Relaxed surfaces of Zn14InGa3O20 (P21/m)

Miller indices refer to the conventional cell with roughly a = 5.6 Å, b = 6.5 Å, c = 24.4 Å, beta = 94.1°. A slab's termination, or an adsorbate's site, needn't be the most stable one. Unless it was free, the lattice is the bulk crystal's, which may come from another functional.

A (001) slab (6 Ga, 2 In, 40 O and 28 Zn atoms), relaxed in r2SCAN:
76
Lattice="5.5907 0 0 0 6.4607 0 0 0 36.971" pbc="T T F"
O 0.033 0.001 7.175
O 0.033 3.229 7.175
O 2.985 1.615 7.252
O 2.986 4.845 7.255
Ga 3.866 0.001 7.643
Zn 1.019 1.615 7.587
Ga 3.866 3.229 7.643
Zn 1.018 4.845 7.581
O 3.834 0.002 9.555
O 1.039 1.615 9.627
O 3.834 3.228 9.555
O 1.034 4.845 9.618
Zn 2.885 1.615 10.24
Zn 0.128 3.231 10.238
Zn 2.882 4.845 10.224
Zn 0.128 6.46 10.238
O 2.924 1.615 12.202
O 0.105 3.235 12.213
O 2.913 4.845 12.18
O 0.105 6.456 12.213
Zn 1.049 4.845 12.842
Zn 1.048 1.615 12.85
Zn 3.836 3.236 12.853
Zn 3.836 6.455 12.853
O 1.043 1.615 14.795
O 3.796 3.317 14.825
O 1.147 4.845 14.82
O 3.796 6.374 14.825
Zn 0.118 0.017 15.529
Zn 0.118 3.213 15.529
Ga 2.911 4.845 15.532
Zn 2.891 1.615 15.587
O 2.897 4.845 17.322
O 0.091 0.013 17.408
O 0.091 3.217 17.408
O 2.986 1.615 17.454
Zn 3.85 0 18.485
In 1.082 1.615 18.481
Zn 3.85 3.23 18.485
In 1.028 4.845 18.49
O 4.715 4.845 19.517
O 4.803 1.615 19.649
O 2.019 3.244 19.563
O 2.019 6.447 19.563
Ga 4.789 1.615 21.439
Zn 1.992 3.248 21.442
Zn 4.81 4.845 21.384
Zn 1.992 6.443 21.442
O 3.904 0.086 22.146
O 3.904 3.144 22.146
O 0.963 1.615 22.151
O 1.066 4.845 22.176
Zn 3.864 0.006 24.118
Zn 1.061 1.615 24.129
Zn 3.864 3.224 24.118
Zn 1.062 4.845 24.121
O 2.005 0.004 24.758
O 4.788 1.615 24.791
O 2.005 3.226 24.758
O 4.776 4.845 24.769
Zn 1.982 0.001 26.733
Zn 4.819 1.615 26.747
Zn 1.982 3.229 26.733
Zn 4.815 4.845 26.731
O 1.071 4.845 27.344
O 1.076 1.615 27.353
O 3.866 3.233 27.416
O 3.866 6.458 27.416
Ga 3.835 3.231 29.328
Ga 3.835 6.46 29.328
Zn 1.092 1.615 29.39
Zn 1.09 4.845 29.384
O 4.714 1.615 29.716
O 4.716 4.845 29.719
O 2.077 3.232 29.796
O 2.077 6.459 29.796

A (120) slab (24 Ga, 8 In, 160 O and 112 Zn atoms), relaxed in r2SCAN:
304
Lattice="12.9137 0 0 1.507 24.4958 0 0 0 24.585" pbc="T T F"
O 4.794 0.843 7.235
O 1.651 0.816 7.283
O 11.214 0.766 7.276
O 8.066 0.951 7.308
O 1.635 11.303 7.43
O 8.092 11.296 7.433
O 4.763 11.407 7.417
O 11.221 11.413 7.421
O 1.603 6.13 7.482
O 4.817 6.082 7.465
O 11.278 6.112 7.451
O 8.066 6.151 7.473
O 1.559 15.2 7.612
O 8.012 15.196 7.609
Zn 4.819 2.593 7.74
Zn 4.808 7.921 7.724
Zn 11.277 7.943 7.724
Zn 1.604 7.972 7.73
Zn 8.066 7.996 7.723
Zn 1.59 13.293 7.664
Zn 8.042 13.29 7.664
O 4.757 15.084 7.652
O 11.211 15.096 7.655
Zn 11.278 2.529 7.772
Zn 1.57 2.574 7.764
Ga 8.066 2.609 7.854
Ga 4.775 13.264 7.876
Ga 11.23 13.273 7.876
O 4.739 20.528 8.038
O 7.969 20.564 8.026
O 1.436 20.551 8.11
In 14.407 24.332 8.147
Zn 12.894 5.445 8.226
Zn 6.453 5.493 8.244
O 3.225 8.88 8.237
Zn 1.531 18.685 8.231
Zn 4.783 18.705 8.226
Zn 7.946 18.729 8.206
O 11.282 20.546 8.153
In 7.897 24.347 8.156
Zn 4.734 24.416 8.214
Zn 11.228 24.367 8.245
O 6.506 3.446 8.313
O 9.613 3.441 8.341
Zn 3.201 5.47 8.276
Zn 9.672 5.487 8.253
O 6.419 8.749 8.342
O 12.887 8.76 8.349
O 9.686 8.886 8.25
Zn 6.436 10.796 8.284
Zn 12.896 10.803 8.283
Ga 3.19 10.904 8.323
Ga 9.648 10.91 8.33
Zn 11.226 18.681 8.251
O 12.863 3.449 8.354
O 3.218 3.438 8.475
Zn 6.408 15.736 8.489
Zn 12.868 15.73 8.496
Zn 3.139 15.813 8.482
Zn 9.586 15.819 8.479
O 3.15 17.831 8.722
O 9.587 17.853 8.713
Zn 6.335 21.347 8.709
Zn 9.581 21.306 8.733
O 3.199 12.958 8.776
O 9.653 12.965 8.772
O 6.391 13.117 8.754
O 12.847 13.134 8.752
O 6.373 17.773 8.76
O 12.831 17.78 8.758
Zn 3.152 21.283 8.798
Ga 12.826 21.264 8.861
O 12.813 23.079 8.926
O 9.608 23.228 8.856
O 3.122 23.194 8.972
O 6.284 23.234 8.983
O 6.455 0.849 10.06
O 9.737 0.819 10.058
O 12.858 0.847 10.061
O 3.21 0.938 10.086
O 6.439 6.039 10.192
O 12.893 6.032 10.187
O 3.225 6.146 10.189
O 9.693 6.111 10.185
Zn 9.686 8.144 10.249
O 3.261 10.68 10.239
O 9.717 10.7 10.245
Ga 3.21 2.737 10.278
Zn 12.905 2.741 10.28
Zn 6.446 8.04 10.253
Zn 12.903 8.029 10.251
Zn 3.222 8.177 10.25
O 6.402 10.969 10.318
O 12.853 10.99 10.318
Zn 6.425 2.72 10.372
Zn 9.686 2.678 10.374
O 6.358 15.228 10.548
O 3.155 15.465 10.509
O 9.614 15.469 10.504
Ga 6.392 13.287 10.566
Ga 12.849 13.285 10.567
Zn 3.175 13.506 10.593
Zn 9.632 13.506 10.593
O 12.816 15.232 10.552
O 12.828 20.511 10.648
Zn 3.136 18.483 10.677
Zn 6.378 18.489 10.671
Zn 9.579 18.46 10.664
Zn 12.841 18.509 10.683
O 3.127 20.455 10.707
O 9.516 20.486 10.737
O 6.436 20.479 10.752
In 3.091 24.178 10.927
Zn 6.349 24.153 10.916
In 9.597 24.176 10.894
Zn 12.818 24.194 10.957
O 1.68 3.427 11.086
O 4.742 3.428 11.09
O 8.057 3.448 11.131
Zn 8.08 5.449 11.09
Zn 11.281 5.446 11.108
Zn 1.619 5.471 11.087
Zn 4.812 5.463 11.095
O 11.301 3.413 11.246
O 1.584 8.53 11.234
O 8.053 8.511 11.231
O 4.862 8.655 11.224
O 11.316 8.655 11.217
Zn 1.584 10.574 11.231
Zn 8.045 10.557 11.231
Ga 4.835 10.661 11.214
Ga 11.29 10.659 11.213
O 4.807 12.839 11.424
O 11.263 12.851 11.429
O 1.52 13.036 11.502
O 7.975 13.043 11.504
Zn 7.973 15.847 11.486
Zn 1.517 15.86 11.486
Zn 4.775 15.914 11.486
Zn 11.232 15.922 11.483
Zn 4.746 21.159 11.547
O 7.974 17.836 11.575
O 1.514 17.853 11.581
O 4.769 17.898 11.575
O 11.218 17.912 11.558
Ga 7.97 21.143 11.571
Zn 1.553 21.232 11.576
Zn 11.199 21.158 11.602
O 7.986 22.959 11.709
O 4.759 23.064 11.746
O 1.443 23.113 11.825
O 11.231 23.069 11.77
O 1.604 0.736 12.839
O 4.92 0.687 12.76
O 8.046 0.731 12.815
O 11.291 0.841 12.876
Zn 1.617 2.641 13.038
Zn 4.81 2.568 13.009
Zn 8.078 2.642 12.983
Ga 11.307 2.657 13.014
O 1.594 5.902 13.01
O 4.849 5.947 13.004
O 8.058 5.888 13.027
O 11.302 5.964 13.011
Zn 1.588 7.886 13.099
Zn 4.846 7.94 13.099
Zn 8.045 7.878 13.102
Zn 11.304 7.953 13.099
O 4.843 10.764 13.083
O 11.302 10.756 13.081
O 8.014 10.949 13.156
O 1.556 10.961 13.161
O 7.975 20.387 13.339
Ga 1.528 13.139 13.371
Ga 7.986 13.141 13.372
Zn 4.779 13.226 13.354
Zn 11.232 13.243 13.354
O 1.501 15.145 13.361
O 7.96 15.145 13.368
O 4.779 15.27 13.351
O 11.224 15.289 13.354
Zn 1.551 18.337 13.49
Zn 4.744 18.329 13.498
Zn 7.996 18.354 13.477
Zn 11.197 18.351 13.495
O 1.621 20.372 13.495
O 4.683 20.373 13.499
O 11.22 20.351 13.454
Zn 7.966 24.101 13.629
Zn 1.521 24.143 13.669
In 4.779 24.118 13.658
In 11.187 24.119 13.691
O 9.761 3.314 13.848
O 12.84 3.321 13.833
O 3.236 3.345 13.879
O 6.449 3.289 13.937
Zn 3.227 5.317 13.908
Zn 6.435 5.291 13.902
Zn 9.698 5.34 13.921
Zn 12.898 5.31 13.914
O 6.46 8.568 14.033
O 12.919 8.572 14.037
Zn 3.188 10.294 13.992
Zn 9.645 10.294 13.992
Ga 6.428 10.514 14.018
Ga 12.884 10.513 14.019
O 3.208 8.335 14.076
O 9.663 8.331 14.081
Zn 9.59 21.122 14.211
Zn 12.851 21.08 14.213
O 6.424 12.81 14.267
O 12.875 12.831 14.267
O 3.102 13.12 14.346
O 9.56 13.1 14.34
Zn 3.141 15.623 14.335
Zn 9.59 15.656 14.337
Zn 6.374 15.77 14.334
Zn 12.831 15.76 14.332
Ga 3.153 21.062 14.307
Zn 6.372 21.059 14.305
O 3.138 17.654 14.396
O 9.583 17.689 14.4
O 6.384 17.768 14.398
O 12.837 17.761 14.393
O 3.153 22.861 14.499
O 6.419 22.952 14.524
O 9.54 22.981 14.527
O 12.822 22.95 14.525
O 0.079 0.566 15.602
O 3.241 0.606 15.613
O 9.669 0.572 15.729
O 6.464 0.721 15.659
Ga 6.451 2.536 15.724
Zn 3.211 2.517 15.787
O 6.446 6.02 15.827
O 12.904 6.027 15.825
O 6.429 10.666 15.833
O 12.886 10.683 15.831
O 3.164 10.842 15.809
O 9.623 10.834 15.813
Zn 9.696 2.494 15.852
Zn 12.942 2.453 15.876
O 9.69 5.947 15.872
O 3.213 5.969 15.863
Zn 3.224 7.987 16.103
Zn 9.691 7.981 16.106
Zn 6.409 8.07 16.089
Zn 12.869 8.064 16.096
O 3.145 20.362 16.11
O 6.39 15.04 16.236
O 12.858 15.051 16.243
O 6.413 20.351 16.232
O 9.663 20.359 16.244
Zn 8.051 5.119 16.334
Ga 3.173 12.896 16.262
Ga 9.628 12.89 16.255
Zn 6.381 12.997 16.302
Zn 12.841 13.004 16.301
O 3.138 14.92 16.348
O 9.591 14.914 16.335
Zn 3.162 18.33 16.309
Zn 9.604 18.313 16.332
Zn 12.824 18.307 16.341
O 12.771 20.354 16.272
Zn 9.555 23.929 16.341
O 7.995 3.253 16.432
Zn 1.58 5.095 16.359
Zn 4.832 5.115 16.354
Zn 11.33 5.071 16.379
Zn 6.383 18.355 16.359
Zn 3.136 23.88 16.371
In 12.886 23.949 16.429
In 6.377 23.964 16.438
O 4.927 3.249 16.475
O 1.624 3.272 16.547
O 11.307 3.236 16.559
Ga 1.588 10.536 16.709
Ga 8.046 10.527 16.709
Ga 11.211 21.191 16.731
Zn 1.544 21.207 16.845
Zn 4.793 21.226 16.821
Zn 7.999 21.271 16.813
O 1.606 8.716 16.933
O 8.066 8.704 16.93
Zn 4.773 10.507 16.921
Zn 11.234 10.51 16.921
Zn 4.759 15.828 16.855
Zn 11.211 15.804 16.862
Zn 1.555 15.878 16.861
Zn 8 15.857 16.861
O 4.804 8.6 16.973
O 11.264 8.604 16.976
O 11.211 17.649 17.112
O 1.546 17.718 17.12
O 4.76 17.67 17.103
O 7.998 17.688 17.134
O 1.6 12.393 17.168
O 8.056 12.386 17.164
O 4.728 12.497 17.155
O 11.184 12.504 17.152
O 11.211 22.849 17.278
O 1.569 22.956 17.35
O 4.712 22.984 17.302
O 8.062 23.034 17.309

A (100) slab (12 Ga, 4 In, 80 O and 56 Zn atoms), relaxed in r2SCAN:
152
Lattice="6.4607 0 0 0 24.5422 0 0 0 25.4932" pbc="T T F"
O 0.072 3.806 7.578
O 3.159 3.754 7.566
Zn 3.21 0.447 7.676
O 0.001 9.197 7.742
O 3.233 9.207 7.733
Zn 0.006 5.634 7.927
Zn 3.233 5.582 7.912
O 0.002 12.818 7.873
O 3.231 12.826 7.878
O 4.859 1.082 8.154
O 1.605 1.205 8.222
Ga 1.597 3.015 8.244
Zn 4.878 2.961 8.199
Ga 0.001 10.992 8.173
Ga 3.233 11 8.172
O 1.632 6.425 8.522
O 4.837 6.412 8.497
Zn 1.623 8.461 8.549
Zn 4.842 8.453 8.54
O 0 18.208 8.634
O 3.237 18.181 8.609
Zn 3.233 16.33 8.665
Zn 0.001 16.355 8.674
Zn 1.613 13.406 8.798
Zn 4.85 13.404 8.797
O 3.197 23.376 8.873
O 1.617 11.012 9.099
O 4.847 11.017 9.102
O 1.612 15.418 9.122
O 4.853 15.414 9.116
O 0.013 23.293 9.076
Zn 3.209 21.582 9.301
Zn 0.037 21.506 9.37
Zn 1.631 18.7 9.5
Zn 4.836 18.694 9.504
O 1.656 20.642 9.882
O 4.818 20.674 9.945
In 4.901 24.413 9.941
In 1.557 24.407 10.01
O 1.615 3.557 10.102
O 4.837 3.591 10.181
Zn 1.62 5.545 10.39
Zn 4.841 5.542 10.394
O 1.617 8.521 10.595
O 4.845 8.506 10.587
Zn 4.846 10.445 10.917
Zn 1.616 10.461 10.92
O 1.616 13.189 10.902
O 4.846 13.202 10.905
O 3.242 0.843 10.966
O 6.441 0.899 11.04
Zn 3.249 2.76 10.97
Zn 6.436 2.809 10.986
Zn 1.615 15.794 11.147
Zn 4.847 15.778 11.143
O 1.614 17.809 11.346
O 4.846 17.794 11.333
O 0.005 5.988 11.367
O 3.225 5.988 11.378
Zn 0.002 7.963 11.524
Zn 3.229 7.962 11.528
O 4.813 23.039 11.726
O 3.235 11.006 11.838
O 6.458 11.005 11.837
Ga 0.001 13.153 11.82
Ga 3.23 13.154 11.82
Ga 4.833 21.236 11.797
Zn 1.621 21.299 11.843
O 1.612 23.183 11.816
O 0.003 15.152 12.078
O 3.228 15.154 12.079
Zn 3.234 18.409 12.261
Zn 6.456 18.425 12.257
O 3.306 20.422 12.521
O 6.376 20.447 12.52
Zn 3.234 24.135 12.721
Zn 0.003 24.156 12.772
O 0.075 3.327 12.972
O 3.145 3.302 12.973
Zn 0.004 5.34 13.232
Zn 3.225 5.325 13.236
O 3.234 8.597 13.415
O 6.459 8.595 13.414
Zn 4.851 2.45 13.65
O 4.843 0.566 13.677
Ga 1.602 2.513 13.696
Ga 0 10.595 13.673
Ga 3.232 10.596 13.673
O 0.004 12.743 13.656
O 3.227 12.744 13.656
O 1.582 0.71 13.767
Zn 3.232 15.786 13.969
Zn 6.459 15.787 13.965
O 4.844 5.94 14.147
O 3.235 17.761 14.126
O 6.455 17.762 14.115
O 1.615 5.955 14.16
Zn 4.845 7.955 14.346
Zn 1.617 7.971 14.35
Zn 3.206 20.94 14.507
Zn 0.019 20.989 14.523
O 0.012 22.907 14.527
O 3.211 22.85 14.453
O 1.616 10.547 14.589
O 4.846 10.56 14.591
Zn 1.616 13.304 14.577
Zn 4.847 13.288 14.573
O 1.614 15.243 14.906
O 4.847 15.228 14.898
Zn 1.61 18.208 15.099
Zn 4.85 18.205 15.103
O 1.606 20.158 15.312
O 4.845 20.192 15.391
O 1.588 3.075 15.548
In 4.788 23.885 15.483
O 4.886 3.107 15.611
In 1.67 23.878 15.552
Zn 4.861 5.049 15.993
Zn 1.606 5.055 15.989
Zn 3.267 2.243 16.123
Zn 6.44 2.167 16.192
O 3.243 0.456 16.418
O 1.622 8.336 16.377
O 4.843 8.331 16.371
O 1.617 12.733 16.391
O 4.847 12.737 16.394
O 6.428 0.374 16.62
Zn 1.62 10.345 16.696
Zn 4.844 10.343 16.695
Zn 0.003 7.419 16.829
Zn 3.231 7.394 16.819
O 3.23 5.541 16.86
O 0.006 5.568 16.885
Zn 4.853 15.289 16.944
Zn 1.611 15.296 16.954
O 1.606 17.337 16.996
O 4.862 17.324 16.971
Ga 4.827 20.734 17.249
Ga 0.002 12.749 17.321
Ga 3.232 12.757 17.321
Zn 1.647 20.788 17.294
O 4.835 22.544 17.271
O 1.628 22.667 17.339
O 0.001 10.923 17.615
O 3.233 10.931 17.621
Zn 3.236 18.115 17.566
Zn 0.003 18.168 17.581
O 0.002 14.542 17.761
O 3.232 14.553 17.752
Zn 6.44 23.302 17.817
O 3.302 19.943 17.916
O 6.39 19.995 17.927

A (110) slab (18 Ga, 6 In, 120 O and 84 Zn atoms), relaxed in r2SCAN with the first 91 atoms held:
228
Lattice="8.5438 0 0 1.1389 24.5157 0 0 0 27.7018" pbc="T T F"
O 7.985 0.597 11.391
Zn 2.377 18.438 11.415
O 2.337 20.41 11.445
O 4.195 12.93 11.497
Zn 7.923 2.456 11.564
Zn 4.196 15.772 11.649
O 7.948 5.865 11.717
Zn 2.366 24.062 11.74
Zn 7.941 7.836 11.832
O 4.189 17.743 11.763
Zn 4.214 21.152 11.917
O 1.256 3.198 12.035
O 7.942 10.678 11.983
Zn 1.217 5.17 12.065
O 4.152 23.011 12.089
O 1.229 8.521 12.215
Zn 7.895 13.223 12.174
Ga 1.212 10.479 12.344
O 7.88 15.204 12.298
O 4.88 0.586 12.533
O 1.196 12.69 12.489
Zn 7.854 18.366 12.499
Zn 4.9 2.464 12.617
Zn 1.161 15.789 12.687
O 7.797 20.339 12.671
O 4.872 5.746 12.792
O 1.157 17.749 12.793
In 7.877 24.011 12.775
Zn 4.872 7.705 12.902
O 6.716 3.176 12.998
Zn 1.162 21.029 12.997
Zn 6.725 5.119 13.093
O 4.846 10.804 13.107
O 1.176 22.908 13.076
Ga 4.823 13.016 13.245
O 6.704 8.276 13.287
Zn 6.685 10.255 13.415
O 4.801 14.974 13.371
Zn 4.829 18.324 13.535
O 1.826 0.611 13.576
O 6.635 12.83 13.611
Ga 1.835 2.4 13.662
O 4.911 20.291 13.669
O 1.84 5.776 13.838
Zn 6.642 15.637 13.755
Zn 1.837 7.744 13.947
O 6.639 17.605 13.864
Zn 4.809 23.948 13.851
O 3.568 3.09 14.033
Ga 6.644 20.981 14.04
O 1.843 10.551 14.091
O 6.653 22.77 14.125
Zn 3.649 5.057 14.167
O 3.677 8.407 14.331
Zn 1.793 13.126 14.287
O 1.775 15.105 14.415
Ga 3.656 10.365 14.456
O 7.302 0.473 14.626
O 3.633 12.577 14.595
Zn 1.754 18.262 14.609
Zn 7.316 2.352 14.705
O 1.762 20.205 14.703
Zn 3.607 15.676 14.8
O 7.322 5.632 14.908
O 3.606 17.635 14.91
In 1.74 23.886 14.927
O 0.682 3.042 15.031
Zn 7.317 7.592 15.015
Zn 3.579 20.916 15.085
Zn 0.625 5.015 15.203
O 7.283 10.691 15.213
O 3.599 22.795 15.169
O 0.599 8.177 15.403
Ga 7.267 12.902 15.358
Zn 0.583 10.158 15.528
O 7.25 14.86 15.487
O 4.327 0.37 15.613
Zn 7.262 18.211 15.637
O 9.08 12.703 15.719
O 7.223 20.183 15.667
Zn 4.264 2.229 15.785
O 4.29 5.638 15.939
Zn 9.081 15.545 15.87
O 9.074 17.516 15.984
Zn 7.251 23.835 15.962
Zn 4.283 7.609 16.053
Zn 9.1 20.925 16.138
O 4.284 10.451 16.205
O 6.141 2.971 16.257
Zn 6.102 4.943 16.287
O 9.037 22.784 16.31
O 2.907 0.858 7.133
O 3.064 6.19 7.512
Zn 3.06 2.657 7.642
O 2.99 11.226 7.692
Zn 3.265 8.054 7.803
Zn 4.487 0.169 7.872
O 4.781 3.447 7.915
O 4.888 8.994 7.896
Zn 3.24 13.191 7.918
O 3.06 15.099 7.946
Zn 4.616 5.353 8.085
O 5.164 12.664 8.129
Ga 4.718 10.845 8.216
O 8.379 0.673 8.285
O 8.48 6.025 8.524
O 2.908 20.529 8.54
Zn 4.533 16.033 8.578
O 4.819 17.905 8.566
Zn 3.116 18.64 8.585
In 2.836 24.298 8.578
Zn 8.578 2.469 8.711
Zn 1.74 5.445 8.741
O 1.71 3.402 8.787
O 8.4 11.257 8.781
O 4.749 23.165 8.753
Zn 8.635 7.851 8.873
O 1.821 8.63 8.959
Zn 1.725 10.676 9.018
Zn 4.572 21.315 9.039
O 8.399 14.975 9.052
Ga 8.498 13.129 9.172
O 5.524 0.87 9.283
Zn 1.723 15.552 9.297
O 1.798 13.08 9.444
Ga 5.495 2.722 9.464
O 5.517 6.092 9.594
Zn 5.523 8.215 9.629
O 1.761 17.684 9.563
Zn 8.617 18.539 9.649
O 8.568 20.427 9.586
Zn 8.518 24.223 9.732
O 7.226 3.325 9.82
Ga 1.689 21.151 9.803
O 1.732 22.975 9.82
Zn 7.327 5.389 9.903
O 5.484 10.622 9.946
Zn 5.389 13.31 9.928
O 7.405 8.687 10.061
O 5.406 15.299 10.143
Ga 7.314 10.704 10.211
O 2.446 0.753 10.328
Zn 5.439 18.404 10.345
O 7.193 12.78 10.456
Zn 7.289 15.734 10.483
O 5.439 20.427 10.482
Zn 2.463 2.676 10.562
O 2.391 5.868 10.622
O 7.255 17.757 10.681
O 4.344 3.299 10.828
Zn 2.403 7.906 10.758
O 7.248 23.064 10.803
In 5.373 24.118 10.771
O 2.35 10.829 10.933
Zn 7.26 21.129 10.865
Zn 4.26 5.416 10.989
O 4.254 8.329 11.142
Ga 2.397 13.182 11.176
O 2.356 15.14 11.228
Zn 4.179 10.375 11.345
O 6.121 8.263 16.439
Zn 4.298 13.012 16.383
Ga 6.08 10.228 16.543
O 4.205 15.019 16.54
O 6.126 12.505 16.748
Zn 4.214 18.023 16.741
O 1.237 0.343 16.791
O 4.104 20.043 16.815
Zn 1.268 2.226 16.919
O 1.218 5.647 16.994
Zn 6.05 15.5 16.952
O 6.076 17.483 17.032
In 4.255 23.748 17.067
O 3.071 2.997 17.197
Zn 1.198 7.649 17.242
O 1.27 10.589 17.237
Zn 5.975 20.724 17.187
O 6.108 22.626 17.257
Zn 3.025 4.967 17.381
O 3.076 8.111 17.537
Ga 1.165 12.688 17.502
O 1.079 14.676 17.626
O 2.994 12.67 17.742
O 6.791 0.401 17.831
Zn 3.081 10.104 17.786
Zn 1.145 18.052 17.836
Ga 6.822 2.193 17.913
O 1.182 20.046 17.861
Zn 8.389 4.863 18.049
Zn 1.218 23.583 17.997
O 8.467 2.998 18.081
O 6.714 5.751 18.099
Zn 2.941 15.242 18.083
O 2.956 17.284 18.104
Ga 2.914 20.717 18.181
O 2.946 22.496 18.164
O 6.684 10.291 18.266
Zn 6.752 7.835 18.402
Ga 8.527 10.249 18.541
Zn 3.99 2.045 18.641
O 8.624 8.404 18.652
Zn 6.749 12.692 18.693
O 6.641 14.705 18.706
O 3.857 0.245 18.803
Zn 8.357 15.519 18.802
O 8.622 12.118 18.921
O 6.667 19.955 18.87
Zn 6.727 18.006 18.968
Zn 8.28 20.948 19.049
O 5.623 2.925 19.132
Zn 5.364 4.775 19.112
O 3.665 5.526 19.12
Zn 3.938 7.385 19.125
O 8.51 17.324 19.142
In 6.75 23.59 19.134
O 8.68 22.709 19.334
Ga 3.741 12.523 19.491
O 3.294 10.703 19.601
Zn 3.897 18.095 19.606
O 3.656 19.956 19.705
O 5.422 8.297 19.753
Zn 5.228 10.19 19.814
O 3.575 14.366 19.763
Zn 5.198 15.313 19.874
O 5.474 12.14 20.004
O 5.402 17.152 20.13
Zn 5.171 20.987 20.086
O 6.079 22.394 20.647
